Relaxed structures: amorphous Ca68Zr20Zn12

A learned potential made each cell by melting and quenching, and DFT then relaxed it at 0 K.

A cell of the glass, with its volume free (68 Ca, 12 Zn and 20 Zr atoms), relaxed in r2SCAN:
100
Lattice="15.2 0 0 0 15.2 0 0 0 15.2" pbc="T T T"
Zn 7.589 8.878 0.086
Ca 13.16 10.27 0.209
Ca 13.149 1.624 0.52
Ca 5.632 6.081 0.553
Ca 9.115 6.204 0.717
Ca 2.948 8.631 0.758
Ca 7.728 12.568 0.874
Zr 2.797 14.907 0.899
Zn 14.41 4.748 1.327
Zn 12.133 7.193 1.387
Ca 1.149 11.403 1.36
Zr 4.211 12.413 1.386
Zn 7.886 3.511 1.532
Ca 11.627 13.331 1.56
Zr 5.681 14.897 1.89
Ca 9.896 9.544 2.03
Ca 1.243 2.587 2.44
Ca 11.317 4.237 2.616
Ca 15.013 14.194 2.631
Ca 9.241 0.863 2.712
Ca 14.935 7.61 2.741
Ca 6.035 9.11 2.692
Ca 5.157 2.815 2.785
Ca 3.253 5.986 3.664
Ca 7.584 5.683 3.974
Ca 13.424 10.777 4.022
Ca 12.817 1.266 4.206
Ca 3.142 14.685 4.212
Ca 5.777 12.213 4.394
Zn 12.395 13.568 4.432
Ca 9.483 12.49 4.45
Ca 11.261 7.305 4.61
Ca 2.592 10.102 4.727
Ca 14.343 4.753 4.803
Ca 6.769 0.384 5.458
Zn 13.94 8.182 5.718
Ca 9.933 3.104 5.95
Ca 8.021 9.463 6.001
Ca 2.348 2.886 6.069
Ca 14.713 13.883 6.494
Ca 5.96 3.693 6.789
Ca 1.328 6.963 6.766
Ca 5.129 7.343 6.786
Zn 5.093 10.405 6.898
Ca 10.97 14.471 6.935
Ca 11.538 10.132 7.13
Ca 3.168 12.839 7.454
Ca 13.475 2.216 7.662
Ca 8.771 6.258 7.725
Ca 15.03 10.307 7.739
Zn 0.388 4.311 7.907
Ca 6.924 12.74 7.858
Ca 12.946 6.172 7.954
Zn 12.928 12.473 8.707
Ca 8.454 1.043 8.976
Ca 4.805 0.757 9.223
Ca 1.36 1.227 9.193
Ca 3.138 9.443 9.18
Ca 3.071 4.891 9.498
Ca 10.88 3.586 9.638
Ca 6.83 9.58 9.777
Ca 9.996 12.149 9.786
Ca 10.536 8.034 10.285
Ca 0.528 13.048 10.286
Ca 12.368 15.055 10.316
Ca 15.183 7.496 10.435
Zr 14.761 3.923 10.55
Ca 6.833 4.343 10.5
Ca 4.172 12.494 11.087
Ca 12.97 10.732 11.429
Ca 7.349 13.914 11.678
Zr 12.693 5.438 11.836
Zr 14.972 1.282 12.027
Zr 2.339 2.853 12.161
Zn 1.393 5.533 12.183
Zr 5.58 1.698 12.342
Zr 8.609 1.92 12.299
Ca 3.799 7.29 12.327
Zr 9.892 4.622 12.536
Zr 2.84 15.198 12.554
Zr 12.138 2.613 12.686
Ca 7.45 7.288 12.678
Ca 1.437 10.279 12.806
Zn 4.64 4.432 12.876
Ca 9.202 10.772 13.243
Ca 10.541 14.543 13.531
Zr 14.793 3.847 13.646
Ca 11.172 7.878 13.709
Zr 7.203 3.896 13.916
Ca 5.378 10.521 13.871
Ca 14.76 13.555 13.901
Zn 2.826 12.674 14.108
Ca 14.788 7.189 14.214
Zr 5.218 14.285 14.268
Zr 1.075 1.32 14.533
Zr 4.145 2.001 14.722
Zr 12.08 4.863 14.692
Zr 9.969 2.548 14.838
Zr 7.307 1.168 15.043
Ca 2.311 4.944 15.167

A cell of the glass, with its volume free (68 Ca, 12 Zn and 20 Zr atoms), relaxed in r2SCAN:
100
Lattice="15.2002 0 0 0 15.2002 0 0 0 15.2002" pbc="T T T"
Ca 7.333 9.328 0.132
Ca 10.739 11.842 0.157
Zr 3.188 5.772 0.691
Ca 0.937 13.408 0.808
Ca 4.843 12.295 0.886
Zn 0.568 4.718 1.06
Ca 13.13 5.827 1.144
Zr 3.952 8.657 1.06
Ca 10.873 2.289 1.235
Ca 4.562 0.949 1.254
Ca 10.559 8.411 1.421
Ca 14.069 10.151 1.636
Zn 1.898 10.467 1.584
Ca 14.421 2.126 2.133
Ca 8.657 5.437 2.114
Ca 8.78 14.258 2.074
Zr 5.242 4.328 2.163
Zr 1.139 7.144 2.531
Zr 2.367 3.19 2.568
Zr 5.934 7.257 2.73
Ca 12.628 14.017 2.781
Ca 7.371 10.672 3.478
Ca 7.656 2.389 3.614
Zn 1.051 9.709 3.856
Zn 3.456 8.276 3.96
Ca 2.13 14.84 3.955
Ca 3.659 11.199 4.076
Ca 5.829 14.366 4.128
Zr 0.151 4.778 4.315
Zr 3.23 5.474 4.285
Ca 11.694 4.471 4.378
Ca 13.238 7.847 4.351
Ca 11.034 11.108 4.395
Zr 4.545 2.649 4.712
Zr 6.253 5.42 4.896
Ca 9.121 7.711 5.095
Ca 14.82 12.016 5.135
Ca 10.364 0.936 5.164
Zn 5.94 8.423 5.215
Zr 1.676 2.533 5.295
Ca 13.836 1.137 5.481
Zr 1.095 7.474 5.488
Ca 8.485 13.272 6.311
Zr 3.935 7.311 6.749
Ca 8.665 4.133 6.846
Zn 14.261 5.703 6.76
Zr 1.948 5.051 7.091
Zr 5.002 4.45 7.218
Ca 2.044 10.342 7.218
Ca 6.072 10.602 7.225
Ca 4.176 13.793 7.16
Ca 6.465 1.302 7.378
Ca 12.145 13.577 7.394
Zr 0.08 3.075 7.623
Zr 3.176 2.159 7.731
Ca 12.04 3.776 7.907
Ca 13.603 8.504 7.935
Ca 0.841 14.788 7.998
Ca 7.062 7.215 8.152
Zn 1.531 7.577 8.432
Ca 10.064 10.275 8.413
Ca 9.737 0.911 9.018
Ca 14.446 11.653 9.569
Zn 3.672 0.185 9.781
Zn 4.907 2.966 9.751
Ca 14.597 5.443 9.896
Ca 10.659 6.736 9.941
Ca 4.18 8.95 9.901
Ca 7.326 12.838 9.933
Zn 7.303 9.722 10.042
Ca 3.469 5.588 10.084
Ca 13.271 1.232 10.183
Ca 3.183 12.407 10.302
Ca 7.827 4.003 10.508
Zn 12.378 9.601 10.69
Ca 1.793 2.374 10.779
Zn 10.983 3.632 10.819
Ca 6.346 0.872 11.203
Ca 11.176 13.026 11.202
Ca 0.806 8.688 11.252
Ca 6.787 7.219 11.905
Ca 0.476 14.222 12.021
Ca 9.635 9.723 12.264
Ca 10.007 1.347 12.627
Ca 5.695 10.704 12.575
Ca 12.9 7.654 13.096
Ca 3.952 14.542 13.124
Ca 13.08 3.496 13.21
Ca 4.579 3.856 13.194
Ca 1.013 5.347 13.249
Ca 13.769 11.151 13.255
Zr 3.615 7.576 13.48
Ca 9.728 5.436 13.65
Ca 2.296 10.84 13.747
Ca 7.791 13.609 13.738
Ca 12.884 14.919 14.337
Ca 1.366 1.931 14.565
Ca 7.414 2.527 14.878
Zr 5.981 6.367 15.077
Zr 1.098 8.007 15.088

A cell of the glass, with its volume free (68 Ca, 12 Zn and 20 Zr atoms), relaxed in r2SCAN:
100
Lattice="15.1845 0 0 0 15.1845 0 0 0 15.1845" pbc="T T T"
Ca 1.093 11.477 0.049
Zr 1.876 7.731 1.114
Zn 14.241 9.131 1.055
Ca 10.172 13.016 1.076
Ca 6.477 3.534 1.266
Ca 10.406 4.043 1.397
Ca 12.612 0.842 1.487
Zr 14.061 3.877 1.69
Ca 3.922 12.716 1.78
Zr 4.537 6.532 1.945
Ca 0.805 14.602 1.959
Ca 7.966 6.909 2.141
Ca 7.23 10.466 2.27
Zr 1.747 4.778 2.412
Ca 11.117 9.418 2.358
Ca 3.424 1.777 2.522
Zr 14.545 6.815 2.639
Ca 6.72 14.806 2.697
Ca 13.594 11.894 2.787
Zr 3.992 9.321 2.855
Zr 1.014 9.755 2.953
Ca 9.848 1.09 3.67
Zr 15.156 2.243 3.809
Zr 4.677 4.669 4.119
Zr 2.465 7.003 4.105
Zn 13.67 9.032 4.174
Zr 12.566 3.309 4.256
Ca 11.387 6.386 4.275
Zn 4.219 14.588 4.539
Zr 5.532 7.465 4.679
Ca 1.892 12.385 4.861
Ca 7.973 4.225 5.042
Zr 14.917 5.152 4.97
Ca 9.904 12.413 4.964
Ca 13.33 15 5.134
Ca 5.648 11.87 5.234
Zr 1.833 0.831 5.348
Zn 11.514 9.643 5.363
Ca 8.628 8.813 5.486
Zn 3.576 9.512 5.569
Zr 4.596 1.999 5.706
Zr 2.252 4.021 5.676
Ca 0.739 8.766 6.097
Ca 7.449 0.343 6.466
Ca 13.679 11.41 6.594
Zn 12.649 4.694 6.73
Zr 14.691 2.583 6.764
Zn 6.8 6.41 6.931
Ca 10.941 2.228 7.212
Zr 5.055 4.25 7.185
Ca 12.86 7.62 7.217
Ca 3.495 7.038 7.55
Ca 4.196 14.312 7.83
Zr 2.416 2.174 7.934
Ca 6.041 9.34 7.885
Ca 9.656 6.27 8.148
Ca 0.481 14.291 8.133
Ca 0.551 5.392 8.271
Ca 10.583 10.203 8.309
Ca 2.757 10.922 8.269
Ca 11.278 14.016 8.265
Ca 7.749 12.522 8.578
Zn 5.063 1.885 8.878
Ca 7.805 3.065 8.932
Zn 8.812 0.157 9.138
Ca 0.072 8.862 9.736
Zn 0.527 2.878 9.818
Ca 12.525 4.425 9.774
Ca 6.407 6.22 9.984
Ca 13.639 0.935 10.294
Ca 3.498 4.131 10.389
Ca 13.272 11.855 10.531
Ca 8.167 9.271 11.015
Ca 6.443 15.051 11.023
Ca 5.133 11.449 11.219
Ca 2.419 0.669 11.266
Ca 10.163 1.562 11.335
Ca 11.938 8.103 11.327
Ca 3.415 7.998 11.359
Ca 1.513 12.183 11.706
Ca 0.251 5.177 11.893
Ca 9.836 12.92 11.868
Ca 9.576 5.33 12.385
Ca 6.436 3.218 12.469
Ca 0.143 8.58 13.381
Ca 12.721 3.241 13.604
Ca 13.883 14.358 13.571
Zn 3.769 12.738 13.743
Ca 6.499 6.851 13.814
Zn 1.845 14.344 14.142
Ca 12.611 10.881 14.207
Ca 3.397 4.987 14.263
Ca 6.856 12.652 14.301
Ca 4.614 0.496 14.43
Ca 9.195 9.424 14.369
Ca 0.958 2.194 14.637
Ca 8.807 0.968 14.711
Ca 4.413 9.714 14.667
Ca 12.245 6.866 15.057
Zr 0.184 5.613 15.15

A cell of the glass, with its volume free (68 Ca, 12 Zn and 20 Zr atoms), relaxed in r2SCAN:
100
Lattice="15.1777 0 0 0 15.1777 0 0 0 15.1777" pbc="T T T"
Ca 9.613 9.8 0.055
Ca 13.319 0.952 0.525
Ca 4.108 5.287 0.69
Ca 5.936 9.199 1.116
Ca 9.486 0.098 1.334
Ca 13.444 8.43 1.436
Ca 13.476 4.706 1.611
Ca 9.904 6.47 1.603
Ca 0.012 11.739 1.939
Zr 1.238 14.926 1.949
Ca 2.235 8.314 2.175
Zr 3.172 2.123 2.3
Ca 3.82 12.47 2.371
Zr 5.864 0.375 2.554
Zr 1.443 4.649 2.882
Ca 8.078 12.338 2.872
Zr 8.082 3.008 3.05
Zn 5.407 3.471 2.972
Zr 6.804 6.116 3.014
Ca 11.617 10.831 3.399
Ca 11.417 2.628 3.488
Zn 14.885 6.738 3.541
Zr 0.397 1.749 3.667
Zn 5.033 8.342 3.717
Ca 12.833 14.368 3.752
Zr 4.155 5.688 4.02
Zn 5.861 10.698 4.009
Zr 3.191 0.092 4.368
Zr 8.265 0.371 4.5
Ca 8.548 8.775 4.49
Zr 9.277 5.248 4.559
Ca 12.065 6.975 4.698
Zr 5.867 13.782 4.861
Ca 14.872 9.39 5.038
Zr 14.604 4.294 5.106
Zr 5.56 1.658 5.24
Zr 2.737 3.235 5.177
Ca 0.79 13.273 5.17
Zr 1.798 6.35 5.443
Zr 6.542 4.5 5.518
Ca 3.327 10.2 5.515
Zn 13.554 1.6 5.737
Zn 13.24 11.863 5.782
Zr 9.11 2.806 5.991
Zn 11.088 0.852 6.072
Ca 10.179 12.973 6.102
Zn 0.893 0.884 6.36
Zr 11.819 3.783 6.491
Ca 5.83 7.648 6.536
Ca 6.879 11.464 6.771
Zr 3.924 5.074 7.322
Zn 1.293 4.484 7.451
Ca 14.126 6.428 7.545
Ca 3.822 13.657 7.5
Ca 9.199 5.968 7.743
Ca 13.36 14.291 7.672
Ca 12.054 9.86 7.799
Ca 7.418 15.028 7.777
Ca 0.694 11.094 8.161
Ca 3.168 1.865 8.298
Ca 14.397 2.491 8.524
Ca 6.645 3.284 8.571
Ca 2.271 7.759 8.568
Zn 1.07 14.627 8.689
Ca 10.508 1.645 8.994
Ca 8.531 9.585 9.119
Ca 4.542 10.153 9.585
Ca 10.418 12.98 9.933
Ca 11.956 4.999 10.041
Ca 5.947 6.558 10.085
Ca 1.236 4.91 10.533
Ca 6.873 12.701 10.7
Ca 14.404 8.171 10.807
Ca 14.322 12.322 10.906
Ca 2.822 13.137 10.904
Zn 1.699 10.189 11.149
Ca 5.534 0.732 11.318
Ca 1.322 1.142 11.425
Ca 9.384 7.052 11.555
Ca 8.429 3.548 11.669
Ca 12.776 0.306 11.755
Ca 11.368 10.109 11.896
Ca 4.271 3.954 12.281
Ca 3.386 7.832 12.579
Ca 6.963 9.688 12.634
Ca 9.187 0.046 12.714
Ca 13.618 3.574 12.819
Zn 9.185 12.064 12.875
Ca 12.133 6.814 13.673
Ca 15.072 9.997 13.743
Ca 3.404 11.21 13.909
Ca 0.451 13.78 14.022
Ca 7.213 6.148 14.273
Ca 0.664 6.275 14.376
Ca 11.912 12.677 14.616
Ca 6.785 13.045 14.605
Ca 3.749 15.145 14.665
Ca 10.328 3.385 14.831
Ca 1.273 2.645 14.95
Ca 6.571 2.383 15.079

A cell of the glass, with its volume free (68 Ca, 12 Zn and 20 Zr atoms), relaxed in r2SCAN:
100
Lattice="15.2406 0 0 0 15.2406 0 0 0 15.2406" pbc="T T T"
Ca 5.847 1.901 0.052
Zr 0.697 6.946 0.112
Ca 2.026 11.941 0.763
Zr 2.759 4.758 0.931
Ca 5.505 13.643 0.906
Ca 14.903 3.399 1.543
Ca 3.555 8.074 1.568
Zn 3.634 2.248 1.912
Ca 13.79 12.609 1.919
Ca 10.389 14.149 1.899
Zn 11.61 3.784 2.008
Ca 12.831 6.612 2.211
Ca 10.967 10.176 2.331
Ca 6.951 9.186 2.425
Ca 8.941 2.14 2.51
Ca 1.884 15.22 2.629
Zn 1.003 6.116 2.799
Ca 9.155 6.166 2.767
Ca 5.722 4.44 2.893
Ca 0.418 9.256 2.899
Ca 3.812 11.725 3.725
Ca 5.665 0.632 3.849
Ca 12.901 1.038 3.819
Ca 7.711 12.565 3.958
Ca 2.295 3.59 4.142
Ca 10.867 4.102 5.008
Ca 3.048 6.998 4.953
Zn 7.745 3.355 5.076
Ca 11.371 12.688 5.275
Ca 0.072 13.013 5.343
Ca 14.505 5.546 5.363
Ca 9.433 9.168 5.474
Ca 13.323 9.457 5.675
Ca 6.831 6.217 5.913
Ca 9.16 0.664 6.078
Ca 5.716 9.894 6.1
Ca 0.69 1.366 6.292
Ca 5.059 2.809 6.525
Ca 1.871 10.237 6.634
Ca 4.124 13.87 7.051
Ca 11.447 6.766 7.846
Ca 8.004 12.508 7.785
Ca 12.685 3.059 8.116
Ca 1.753 4.462 8.067
Ca 12.836 14.584 8.059
Ca 8.768 3.905 8.199
Ca 3.86 7.733 8.484
Ca 11.238 10.706 8.588
Zr 14.504 11.749 8.63
Zr 1.083 14.348 8.57
Ca 7.933 8.331 8.744
Zn 10.322 1.159 8.881
Ca 15.142 8.018 8.962
Zr 3.164 1.557 9.341
Zn 0.228 1.689 9.266
Ca 6.814 0.767 9.474
Ca 5.245 4.692 9.504
Zr 1.916 11.636 9.651
Ca 5.231 10.983 9.872
Zn 12.019 5.47 10.533
Zr 3.352 14.084 10.531
Zn 2.23 6.267 10.587
Ca 10.014 13.952 10.606
Zn 12.709 12.348 10.675
Ca 14.715 4.208 10.826
Zr 0.085 13.394 11.235
Ca 13.137 0.606 11.288
Zr 2.534 9.086 11.268
Ca 10.492 2.849 11.39
Ca 9.256 6.272 11.448
Ca 12.174 8.556 11.371
Zr 2.826 3.724 11.543
Zr 15.06 10.435 11.488
Ca 5.785 7.602 11.726
Ca 8.785 10.501 11.655
Zr 1.429 0.957 11.813
Zr 4.38 1.257 12.134
Ca 6.849 3.542 12.279
Zr 0.327 7.316 12.377
Ca 6.244 13.515 12.352
Zr 2.301 11.865 12.638
Zn 14.644 2.311 13.446
Zr 3.068 6.595 13.459
Ca 11.989 12.603 13.623
Zr 3.162 14.474 13.705
Zn 4.295 4.086 13.844
Zr 0.932 4.525 13.822
Ca 12.785 5.357 13.764
Ca 8.835 0.323 13.898
Zr 1.89 9.294 14.049
Zn 15.07 11.886 13.982
Ca 5.137 10.279 14.072
Zr 2.429 2.045 14.54
Ca 15.144 14.783 14.56
Ca 9.701 8.139 14.659
Ca 13.614 9.397 14.772
Ca 9.475 4.215 14.913
Ca 12.144 1.615 15.041
Ca 6.3 6.227 15.019
Ca 8.531 11.756 15.137

A cell of the glass, with its volume free (68 Ca, 12 Zn and 20 Zr atoms), relaxed in r2SCAN:
100
Lattice="15.1743 0 0 0 15.1743 0 0 0 15.1743" pbc="T T T"
Ca 0.333 7.011 0.017
Ca 4.021 14.665 0.864
Ca 1.808 2.29 1.017
Zr 2.914 9.131 1.003
Ca 3.585 5.636 1.145
Ca 13.106 1.449 1.532
Ca 7.46 5.141 1.501
Ca 13.047 12.47 1.74
Zr 4.87 11.298 1.765
Zr 1.346 11.422 1.765
Ca 11.489 5.515 1.987
Ca 12.482 8.897 1.985
Ca 8.867 11.002 2.001
Ca 9.379 2.228 2.175
Ca 5.344 2.516 2.595
Ca 6.067 8.202 2.687
Ca 7.076 14.243 2.709
Ca 15.041 4.984 2.909
Zn 9.574 7.859 2.916
Zr 0.53 8.694 3.118
Zr 0.224 14.41 3.084
Zn 2.813 0.808 3.528
Zr 3.191 13.183 3.655
Zr 3.262 9.95 3.834
Ca 10.719 14.414 3.801
Zn 5.237 5.472 4.069
Zr 2.575 6.844 4.148
Zr 0.364 1.802 4.182
Zr 0.475 11.79 4.388
Zn 13.235 0.482 4.566
Zr 5.632 11.675 4.613
Ca 8.515 5.498 4.774
Ca 11.547 11.057 4.91
Ca 12.103 3.251 4.998
Ca 2.99 3.583 5.001
Ca 8.308 9.416 5.256
Ca 8.24 1.738 5.416
Zn 14.123 9.589 5.398
Zr 15.104 6.828 5.605
Ca 4.88 0.056 5.704
Ca 11.731 7.481 5.7
Zn 0.263 4.007 5.903
Zr 1.44 14.446 5.904
Zr 13.752 13.417 6.009
Zr 1.754 9.058 6.08
Ca 5.016 7.848 6.227
Ca 8.139 13.047 6.213
Zr 3.36 12.109 6.406
Ca 5.909 4.157 7.229
Ca 14.228 1.386 7.512
Zn 13.178 10.946 7.508
Zr 0.71 11.748 7.539
Ca 11.004 14.81 7.591
Ca 2.156 5.961 7.89
Ca 13.68 5.079 8.005
Zr 14.632 8.605 7.965
Ca 8.282 7.161 8.138
Ca 6.229 10.726 8.211
Ca 9.896 3.567 8.263
Ca 10.398 10.765 8.438
Ca 2.624 2.117 8.544
Ca 7.298 0.476 8.72
Zn 1.197 14.428 8.701
Zr 13.825 13.361 8.956
Ca 4.127 13.989 9.213
Ca 2.639 9.637 9.298
Ca 11.565 7.41 9.667
Zn 12.434 0.634 10.012
Ca 5.154 6.865 10.196
Ca 13.604 10.274 10.666
Ca 5.845 2.863 10.924
Ca 8.767 12.898 10.903
Ca 12.445 3.629 11.043
Ca 0.005 6.715 11.062
Ca 0.038 1.063 11.252
Ca 1.288 12.555 11.276
Ca 8.261 9.101 11.419
Ca 9.678 1.206 11.507
Ca 8.853 5.349 11.45
Ca 5.048 11.578 11.625
Zn 6.437 14.833 11.587
Ca 12.578 13.665 12.146
Ca 2.519 4.22 12.417
Ca 3.621 0.37 12.648
Ca 2.759 8.531 12.777
Zn 12.473 1.367 13.284
Ca 12.257 7.132 13.346
Ca 5.884 5.531 13.579
Ca 10.806 10.801 13.734
Ca 14.249 3.783 14.131
Ca 10.445 3.622 14.226
Ca 14.936 10.401 14.197
Ca 6.939 12.913 14.24
Ca 7.031 1.639 14.28
Ca 5.872 9.267 14.377
Zr 3.156 11.704 14.528
Zn 4.373 2.916 14.583
Ca 0.367 14.252 14.678
Ca 9.112 7.705 15.024
Ca 10.313 14.602 14.965
